Relaxed point defects in In3GaO6 (R-3)

Each is one defect in a periodic cell, named by the atoms that it adds and removes. Nearby atoms may have rearranged, and its site needn't be the most stable one. Unless it was free, the lattice is the bulk crystal's, which may come from another functional.

One interstitial Au atom (AuGa8In24O48, charge +3), loosely relaxed in r2SCAN:
81
Lattice="0 0 -10.5749 -8.9412 5.1622 -3.525 8.9412 5.1622 -3.525" pbc="T T T"
O 0.555 8.894 -16.416
In -1.48 8.708 -15.704
O -0.56 6.805 -14.93
O 2.722 7.922 -14.812
O -0.999 9.454 -13.719
O 3.765 4.149 -13.37
Au -0.091 7.801 -13.213
O -1.696 5.06 -13.021
O 7.368 5.471 -13.002
O 0.604 3.668 -12.789
In -3.787 5.616 -12.829
In 5.248 5.717 -12.809
In 2.535 8.197 -12.762
O 0.754 6.138 -12.612
Ga 4.453 2.571 -12.32
In -1.5 3.207 -11.95
In -6.788 4.848 -11.921
O -2.853 7.414 -11.861
In 2.27 4.77 -11.844
O -5.436 6.513 -11.815
O 3.508 6.555 -11.849
O 0.635 8.729 -11.543
In -1.185 6.139 -11.356
O 2.782 2.73 -11.279
O -3.524 3.92 -11.304
O 5.476 3.982 -11.348
Ga -4.431 7.737 -10.617
O -1.055 4.212 -10.099
O 1.75 4.989 -9.796
O -7.149 5.064 -9.827
O -0.619 6.827 -9.609
O 0.921 1.237 -9.37
O -3.826 6.32 -9.381
O 5.071 6.288 -9.374
O 2.903 7.932 -9.404
In 5.89 4.282 -9.26
In 0.829 8.279 -9.254
In 2.291 2.907 -9.226
In -3.072 4.328 -9.227
Ga 0.051 5.184 -8.666
In 3.129 6.002 -8.384
In -5.794 6.103 -8.398
In -0.812 1.981 -8.335
O -2.892 2.395 -8.322
O 3.958 3.988 -8.321
In -2.296 7.428 -8.34
O -0.945 9.087 -8.262
O -4.967 4.092 -8.193
O 0.638 3.541 -7.853
O 7.271 5.321 -7.835
O -1.699 5.327 -7.716
O 1.059 6.542 -7.707
Ga -4.429 2.568 -7.027
O -0.676 1.711 -6.27
O 3.439 6.323 -6.306
O -5.464 6.367 -6.331
O -2.748 7.5 -6.297
O 2.948 2.842 -5.865
In 0.849 3.174 -5.76
O -3.54 3.77 -5.775
O 5.426 3.774 -5.825
In 6.742 5.414 -5.77
In -2.261 5.462 -5.675
In 1.405 6.924 -5.682
Ga 0.052 0.205 -5.276
Ga 4.438 7.707 -5.315
In -2.287 2.247 -4.872
In -5.31 4.619 -4.903
In 3.662 4.646 -4.87
O -0.95 4.008 -4.836
O -7.408 4.945 -4.825
O 1.499 5 -4.721
O 1.059 1.48 -4.261
O -3.802 6.145 -4.284
O 5.159 6.16 -4.286
Ga -0.001 4.948 -3.483
O -2.817 2.299 -2.842
O -5.253 4.106 -2.819
In 1.423 1.739 -2.192
O -0.578 1.372 -1.327
Ga 0.02 0.022 -0.058

One interstitial Au atom (AuGa8In24O48, charge +1), loosely relaxed in r2SCAN:
81
Lattice="0 0 -10.5749 -8.9412 5.1622 -3.525 8.9412 5.1622 -3.525" pbc="T T T"
O 0.608 8.892 -16.389
In -1.452 8.41 -15.698
O 2.77 7.956 -14.819
Ga -8.911 5.16 -14.093
O -1.113 8.435 -13.567
O 3.763 4.145 -13.37
O -5.186 4.167 -13.365
O -1.54 5.376 -12.907
O 7.399 5.351 -12.907
O 0.971 6.4 -12.874
O 0.6 3.757 -12.843
In -3.667 5.693 -12.78
In 5.278 5.668 -12.757
In 2.33 8.06 -12.747
Ga -4.472 2.599 -12.334
In -1.39 3.443 -11.988
In -6.745 4.853 -11.864
In 2.208 4.851 -11.917
In -0.799 7.123 -11.874
O -5.419 6.528 -11.806
O 3.546 6.519 -11.793
O -2.922 7.522 -11.764
O 5.489 3.936 -11.369
O 2.782 2.779 -11.284
O -3.452 3.988 -11.341
O 0.747 8.645 -11.214
Au 8.145 5.25 -10.362
O -0.999 3.888 -9.948
O 1.754 5.019 -9.856
O -0.67 6.753 -9.814
O -7.15 4.987 -9.712
O 0.952 1.248 -9.35
O -3.877 6.318 -9.362
In 5.82 4.228 -9.275
In -3.108 4.335 -9.281
O 5.113 6.274 -9.344
O 2.968 7.94 -9.319
In 2.307 2.931 -9.236
In 0.851 8.214 -9.127
Ga 0.04 5.196 -8.826
In -0.816 2.251 -8.627
O -2.938 2.389 -8.384
In 3.131 6.006 -8.388
In -5.772 6.054 -8.355
In -2.268 7.391 -8.442
O 3.906 4.014 -8.284
O -5.031 4.028 -8.25
Ga -8.72 5.148 -8.236
O -0.942 9.077 -8.243
O 0.762 3.641 -7.85
O -1.699 5.307 -7.822
O 1.051 6.54 -7.759
O 7.312 5.33 -7.702
Ga -4.432 2.574 -7.054
Ga 4.467 2.593 -7.043
O -0.841 2.055 -6.473
O -2.844 7.462 -6.411
O -5.513 6.343 -6.291
O 3.482 6.36 -6.314
O 2.934 2.802 -5.814
In 0.834 3.205 -5.754
O -3.525 3.777 -5.8
O 5.425 3.811 -5.805
In -2.189 5.406 -5.756
In 1.432 6.911 -5.703
In 6.731 5.49 -5.631
Ga -4.489 7.721 -5.299
In -5.278 4.637 -4.858
In 3.674 4.651 -4.853
O -0.558 6.506 -4.92
In -2.293 2.262 -4.823
O -7.411 4.96 -4.777
O -0.933 3.921 -4.693
O 1.57 4.976 -4.745
O -3.759 6.156 -4.277
O 1.054 1.53 -4.187
O 5.156 6.181 -4.239
Ga 0.015 5.187 -3.541
O -2.765 2.373 -2.781
In 1.407 1.791 -2.094
O -0.586 1.449 -1.209

One interstitial Au atom (AuGa8In24O48, charge +2, atomic moments summing to 0.9 μB), loosely relaxed in r2SCAN:
81
Lattice="0 0 -10.5749 -8.9412 5.1622 -3.525 8.9412 5.1622 -3.525" pbc="T T T"
O 0.597 8.886 -16.408
In -1.461 8.395 -15.698
O 2.763 7.973 -14.841
Ga -8.925 5.169 -14.089
O -1.095 8.437 -13.569
O 3.766 4.15 -13.37
O -5.168 4.153 -13.402
O 0.597 3.75 -12.855
O -1.539 5.368 -12.925
O 0.958 6.391 -12.884
O 7.422 5.367 -12.792
In -3.661 5.692 -12.809
In 5.282 5.676 -12.752
In 2.296 8.04 -12.783
In -1.392 3.434 -12.005
In -6.716 4.84 -11.969
In 2.205 4.849 -11.925
In -0.805 7.107 -11.878
O -5.42 6.517 -11.825
O 3.54 6.531 -11.817
O -2.924 7.519 -11.787
O 5.499 3.941 -11.371
O -3.457 3.985 -11.37
O 2.788 2.78 -11.285
O 0.752 8.646 -11.209
Au 8.357 5.199 -10.369
O -1.004 3.897 -9.967
O 1.757 5.031 -9.87
O -7.281 4.987 -9.8
O -0.675 6.768 -9.819
O 0.946 1.259 -9.364
O -3.894 6.323 -9.367
O 5.133 6.268 -9.383
In 5.814 4.221 -9.296
In -3.125 4.347 -9.313
O 2.974 7.941 -9.335
In 2.3 2.938 -9.241
In 0.849 8.216 -9.11
Ga 0.041 5.208 -8.843
In -0.822 2.286 -8.627
In -2.273 7.401 -8.455
O -2.953 2.421 -8.396
In 3.138 6.011 -8.401
In -5.791 6.074 -8.352
O 3.906 4.014 -8.295
O -5.105 4.051 -8.322
O -0.96 9.095 -8.235
Ga -8.774 5.146 -8.077
O 0.758 3.66 -7.862
O -1.708 5.311 -7.847
O 1.054 6.545 -7.772
O 7.278 5.32 -7.742
Ga -4.453 2.586 -7.086
Ga 4.463 2.587 -7.062
O -0.781 1.996 -6.49
O -2.843 7.478 -6.423
O -5.514 6.351 -6.296
O 3.483 6.352 -6.318
O -3.53 3.782 -5.852
O 2.924 2.79 -5.827
In 0.838 3.214 -5.774
O 5.415 3.811 -5.826
In -2.189 5.407 -5.786
In 1.429 6.903 -5.716
In 6.713 5.491 -5.638
Ga -4.489 7.728 -5.306
In -2.305 2.269 -4.858
In -5.276 4.642 -4.886
In 3.675 4.647 -4.854
O -0.561 6.498 -4.931
O -7.413 4.96 -4.773
O 1.569 4.97 -4.752
O -0.938 3.908 -4.733
O -3.751 6.157 -4.301
O 1.054 1.509 -4.172
O 5.165 6.179 -4.237
Ga 0.008 5.173 -3.558
O -2.762 2.357 -2.808
In 1.408 1.797 -2.07
Ga -4.468 2.589 -1.778
O -0.603 1.442 -1.205
